Relaxed surfaces of Sr4Ba6V6O25 (P1)

Miller indices refer to the conventional cell with roughly a = 10.3 Å, b = 10.3 Å, c = 7.6 Å, alpha = 90.0°, beta = 90.0°, gamma = 120.0°. A slab's termination, or an adsorbate's site, needn't be the most stable one. Unless it was free, the lattice is the bulk crystal's, which may come from another functional.

A (001) slab (12 Ba, 50 O, 8 Sr and 12 V atoms), relaxed in r2SCAN with the first 37 atoms held:
82
Lattice="10.278 0 0 -5.1083 8.9135 0 0 0 30.8163" pbc="T T F"
O 1.859 2.151 12.337
O 3.73 4.117 13.156
O 4.673 1.235 13.318
V 6.149 0.384 13.436
O 6.945 3.565 13.387
Ba -1.018 2.078 13.538
V 2.237 3.356 13.483
O 0.929 4.468 13.532
V 6.859 5.263 13.49
Ba 3.832 6.902 13.518
O 0.852 7.592 13.461
O -1.904 6.083 13.559
Sr -2.728 8.894 13.631
O -5.046 8.841 14.184
O 6.908 0.927 14.865
O 5.906 5.57 14.88
O 2.453 2.529 14.966
Sr 5.087 3.013 15.285
Ba -0.023 6.029 15.531
O -0.814 3.361 15.921
O 2.663 6.534 15.92
O -1.953 8.167 15.998
O 6.899 3.032 17.147
O 4.19 4.522 17.227
Ba 7.557 0.228 17.27
V -1.761 3.575 17.317
Ba 6.302 6.617 17.269
O 4.238 1.499 17.351
Ba 1.496 2.382 17.376
V 2.971 5.715 17.379
V -1.235 8.738 17.44
O -1.729 5.261 17.674
O 0.204 7.823 17.675
O 1.483 4.976 17.835
O 3.511 6.962 18.419
O -0.967 2.624 18.482
O -2.378 8.405 18.66
Ba 0.004 6.079 8.068
O -0.592 3.51 8.184
O 2.563 6.68 8.192
O -1.969 7.979 8.471
O 7.093 2.986 9.392
O 4.185 4.68 9.488
V -1.584 3.521 9.578
V 3.003 5.882 9.64
Ba 7.496 0.33 9.711
Ba 1.712 2.571 9.843
Ba 6.37 6.442 9.792
O 4.093 1.401 9.867
V -1.272 8.629 9.895
O -1.596 5.192 10.048
O 0.241 7.801 10.044
O 1.526 5.122 10.157
O 3.635 7.123 10.642
O -0.811 2.459 10.67
O -2.333 8.166 11.137
Sr 5.308 3.051 11.502
Sr -0.107 6.033 11.893
O 7.113 0.887 12.091
O 5.958 5.712 12.095
Sr 5.281 3.086 19.128
O 7.092 1.036 19.644
O 5.87 5.706 19.65
Sr -0.144 6.007 19.697
O 1.916 2.15 19.851
O 3.689 4.121 20.786
O 4.656 1.209 20.861
V 6.193 0.447 20.986
O 6.983 3.658 20.987
O 1.074 7.656 20.965
V 2.212 3.286 21.097
V 6.751 5.359 21.081
O -2.126 6.344 21.131
Ba 3.75 6.896 21.137
Sr -2.794 8.907 21.101
Ba -1.046 2.096 21.154
O 0.837 4.292 21.19
O 5.159 8.835 21.159
O 6.881 1.099 22.392
O 5.714 5.519 22.422
O 2.528 2.381 22.502
Sr 5.074 3.011 22.589

A (1-10) slab (12 Ba, 50 O, 8 Sr and 12 V atoms), relaxed in r2SCAN with the first 43 atoms held:
82
Lattice="7.6315 0 0 -0.016 10.3041 0 0 0 33.4989" pbc="T T F"
Ba 5.384 6.336 12.191
O 4.04 2.667 12.261
O 6.599 3.385 12.513
Ba 1.652 3.875 12.716
O 1.649 0.831 13.201
O 5.951 0.12 13.449
O 4.023 8.482 13.678
O 6.52 7.69 14.21
V 5.477 9.038 14.363
Ba 1.617 7.573 14.491
O 2.286 5.194 14.733
Ba 5.482 2.357 14.759
V 1.59 1.136 14.89
O 0.441 2.366 15.161
O 3.069 1.746 15.5
O 1.245 10.033 15.798
O 5.315 9.458 16.015
Sr 1.724 3.985 16.708
Ba 5.358 6.586 16.791
O 0.204 7.478 16.921
O 2.966 7.687 16.96
O 6.75 4.24 17.284
Sr 3.379 0.006 17.537
O 5.442 1.744 17.574
Sr 7.219 10.179 17.678
O 4.085 4.229 17.756
V 1.571 7.472 17.931
O 1.407 1.749 18.061
V 5.526 3.377 18.098
O 1.637 6.003 18.831
O 1.46 8.897 18.857
O 5.218 9.388 19.105
O 5.747 6.633 19.417
V 1.515 1.745 19.765
O 5.752 3.446 19.804
O 2.944 0.896 20.156
V 5.384 8.106 20.233
O 0.201 0.842 20.371
Sr 7.517 5.158 20.414
O 1.534 3.314 20.457
Ba 3.602 5.109 20.495
Ba 5.343 1.179 21.082
O 3.983 7.815 21.152
Ba 5.496 1.269 8.017
O 0.161 2.739 8.043
O 3.119 2.727 8.064
O 6.817 9.39 8.631
O 5.447 6.78 8.758
V 1.636 2.502 8.939
Sr 3.484 5.204 8.945
O 4.196 9.423 8.904
Sr 7.3 5.111 9.025
O 1.528 6.759 9.137
V 5.551 8.472 9.242
O 1.619 3.899 9.932
O 1.629 1.157 9.968
O 5.311 4.209 10.2
O 5.79 1.464 10.554
V 1.571 6.908 10.833
O 5.71 8.548 10.971
O 2.986 6.063 11.305
V 5.443 2.935 11.361
O 0.229 6.007 11.403
Sr 7.548 10.261 11.405
O 1.57 8.47 11.518
Ba 3.601 10.246 11.542
O 6.556 8.48 21.411
Ba 1.568 9.04 21.543
O 5.795 5.235 22.142
O 1.485 6.088 22.227
O 3.987 3.206 22.454
O 6.597 2.644 23.067
V 5.41 3.875 23.172
Ba 1.563 2.664 23.274
O 1.876 0.22 23.642
Ba 5.39 7.158 23.659
V 1.509 6.357 23.933
O 2.886 7.335 24.4
O 0.242 7.475 24.417
O 5.162 4.601 24.644
O 1.434 4.912 24.726
Sr 1.671 9.157 25.308
